Relaxed surfaces of Ge5As2Zn (P-4m2)

Miller indices refer to the conventional cell with roughly a = 4.0 Å, c = 22.8 Å. A slab's termination, or an adsorbate's site, needn't be the most stable one. Unless it was free, the lattice is the bulk crystal's, which may come from another functional.

A (001) slab (8 As, 20 Ge and 4 Zn atoms), relaxed in r2SCAN with the first 22 atoms held:
32
Lattice="5.661 0 0 0 5.661 0 0 0 36.6316" pbc="T T F"
As 1.415 1.415 11.251
As 4.246 4.246 11.251
Zn 2.831 0 12.623
Zn 0 2.831 12.623
As 4.246 1.415 14.003
As 1.415 4.246 14.003
Ge 0 0 15.46
Ge 2.831 2.831 15.46
Ge 1.415 1.415 16.876
Ge 4.246 4.246 16.876
Ge 2.831 0 18.296
Ge 0 2.831 18.296
Ge 4.246 1.415 19.72
Ge 1.415 4.246 19.72
Ge 0 0 21.142
Ge 2.831 2.831 21.142
Ge 1.415 1.415 22.564
Ge 4.246 4.246 22.564
Ge 2.831 0 23.988
Ge 0 2.831 23.988
Ge 4.246 1.415 25.408
Ge 1.415 4.246 25.408
Zn 2.831 0 7.993
As 4.449 1.618 8.272
As 1.212 4.043 8.272
Ge 0 0 9.781
Ge 2.831 2.831 9.781
Ge 0 0 26.837
Ge 2.831 2.831 26.837
As 1.619 1.212 28.352
As 4.042 4.449 28.352
Zn 0 2.831 28.625

A (001) slab (4 As, 10 Ge and 2 Zn atoms), relaxed in r2SCAN with the first 10 atoms held:
16
Lattice="4.0029 0 0 0 4.0029 0 0 0 35.2513" pbc="T T F"
As 0 2.001 11.251
Zn 2.001 2.001 12.623
As 2.001 0 14.003
Ge 0 0 15.46
Ge 0 2.001 16.876
Ge 2.001 2.001 18.296
Ge 2.001 0 19.72
Ge 0 0 21.142
Ge 0 2.001 22.564
Ge 2.001 2.001 23.988
Zn 2.001 2.001 7.064
As 2.001 0 8.296
Ge 0 0 9.81
Ge 2.001 0 25.404
Ge 0 0 26.861
As 0 2.001 28.315
